Relaxed surfaces of AcIn3 (Pm-3m)

Miller indices refer to the conventional cell with roughly a = 4.8 Å. A slab's termination, or an adsorbate's site, needn't be the most stable one. Unless it was free, the lattice is the bulk crystal's, which may come from another functional.

A (211) slab (7 Ac and 21 In atoms), relaxed in PBEsol:
28
Lattice="6.8415 0 0 0 8.3792 0 0 0 29.6249" pbc="T T F"
Ac 6.719 2.433 8.929
In 3.298 2.828 8.928
In 6.718 7.291 8.957
In 1.783 5.233 9.787
In 4.813 5.233 9.787
Ac 3.298 8.249 10.719
In 6.719 0.344 11.547
In 1.694 2.805 11.8
In 4.901 2.805 11.799
In 3.298 5.567 12.761
Ac 6.719 5.577 12.774
In 1.729 8.286 13.917
In 4.867 8.285 13.916
Ac 3.299 2.793 14.812
In 6.72 2.793 14.812
In 1.729 5.68 15.708
In 4.867 5.68 15.709
In 3.298 0.019 16.864
Ac 6.719 0.009 16.851
In 1.694 2.781 17.825
In 4.901 2.781 17.826
In 6.719 5.242 18.078
Ac 3.298 5.717 18.906
In 1.783 0.353 19.838
In 4.813 0.353 19.838
In 3.298 2.758 20.697
Ac 6.719 3.153 20.696
In 6.718 6.674 20.667

A (211) slab (7 Ac and 21 In atoms), relaxed in PBEsol with the first 12 atoms held:
28
Lattice="6.8415 0 0 0 8.3792 0 0 0 28.6374" pbc="T T F"
In 0 0 11.85
Ac 3.421 0 11.85
In 1.71 2.793 12.837
In 5.131 2.793 12.837
Ac 0 5.586 13.825
In 3.421 5.586 13.825
In 1.71 0 14.812
In 5.131 0 14.812
In 0 2.793 15.8
Ac 3.421 2.793 15.8
In 1.71 5.586 16.787
In 5.131 5.586 16.787
Ac 3.421 5.482 7.986
In 0 5.773 8.115
In 1.596 8.209 8.936
In 5.245 8.209 8.936
Ac 0 2.762 9.801
In 3.421 2.889 10.085
In 1.697 5.567 10.874
In 5.144 5.567 10.874
In 3.421 8.208 17.512
Ac 0 0.033 17.766
In 1.633 3.006 18.797
In 5.208 3.006 18.797
In 0 5.477 19.585
Ac 3.421 5.744 19.799
In 1.935 0.488 20.382
In 4.907 0.488 20.382

A (111) slab (6 Ac and 18 In atoms), relaxed in PBEsol:
24
Lattice="6.8415 0 0 3.4208 5.925 0 0 0 29.7653" pbc="T T F"
Ac 6.842 3.95 7.872
In 1.566 0.904 7.978
In 5.275 0.904 7.978
In 3.421 4.117 7.978
Ac 3.421 1.975 10.682
In 6.842 1.983 10.673
In 5.138 4.934 10.673
In 8.545 4.934 10.673
Ac 0 0 13.483
In 5.141 2.968 13.462
In 8.542 2.968 13.462
In 6.842 5.914 13.462
In 1.701 0.982 16.303
In 5.141 0.982 16.303
Ac 6.842 3.95 16.282
In 3.421 3.961 16.303
Ac 3.421 1.975 19.083
In 6.842 1.967 19.092
In 5.125 4.941 19.092
In 8.559 4.941 19.092
In 5.275 3.046 21.787
In 8.408 3.046 21.787
In 6.842 5.758 21.787
Ac 0 0 21.894

A (221) slab (7 Ac and 21 In atoms), relaxed in PBEsol:
28
Lattice="6.8415 0 0 3.4208 10.2623 0 0 0 27.088" pbc="T T F"
In 3.543 8.22 8.233
Ac 6.963 9.204 8.795
In 6.971 0.899 9.193
In 5.425 6.246 9.541
In 8.502 6.246 9.542
Ac 3.543 3.319 10.213
In 6.964 3.753 10.277
In 2.06 0.446 11.439
In 5.033 0.447 11.433
In 6.966 7.842 11.916
Ac 3.545 8.043 11.937
In 1.902 5.133 12.659
In 5.185 5.132 12.661
In 3.546 2.281 13.544
Ac 6.966 2.281 13.544
In 5.323 9.691 14.429
In 8.606 9.691 14.427
Ac 6.966 6.78 15.151
In 3.545 6.982 15.172
In 2.06 4.115 15.649
In 5.033 4.114 15.655
In 6.964 0.808 16.811
Ac 3.543 1.242 16.875
In 5.081 8.577 17.546
In 8.846 8.578 17.547
In 6.971 3.662 17.895
Ac 3.542 5.62 18.293
In 6.964 6.603 18.855

A (110) slab (10 Ac and 30 In atoms), relaxed in PBEsol:
40
Lattice="6.8415 0 0 0 9.6754 0 0 0 32.9039" pbc="T T F"
In 1.88 7.257 8.202
In 4.961 7.257 8.202
Ac 0 0.036 9.605
Ac 0 4.802 9.605
In 3.421 4.989 9.632
In 3.421 9.524 9.632
In 1.718 2.419 11.287
In 5.124 2.419 11.287
In 1.689 7.257 11.36
In 5.153 7.257 11.36
Ac 3.421 0.012 13.048
In 0 0.065 13.005
In 0 4.772 13.005
Ac 3.421 4.826 13.048
In 1.733 2.419 14.773
In 5.108 2.419 14.773
In 1.702 7.257 14.752
In 5.139 7.257 14.752
Ac 0 0 16.452
In 3.421 0 16.452
Ac 0 4.838 16.452
In 3.421 4.838 16.452
In 1.733 7.257 18.131
In 5.108 7.257 18.131
In 1.702 2.419 18.152
In 5.139 2.419 18.152
Ac 3.421 4.85 19.856
In 0 4.903 19.899
In 0 9.61 19.899
Ac 3.421 9.664 19.856
In 1.689 2.419 21.544
In 5.153 2.419 21.544
In 1.718 7.257 21.616
In 5.124 7.257 21.616
In 3.421 0.151 23.272
In 3.421 4.686 23.272
Ac 0 4.874 23.299
Ac 0 9.639 23.299
In 1.88 2.419 24.702
In 4.961 2.419 24.702
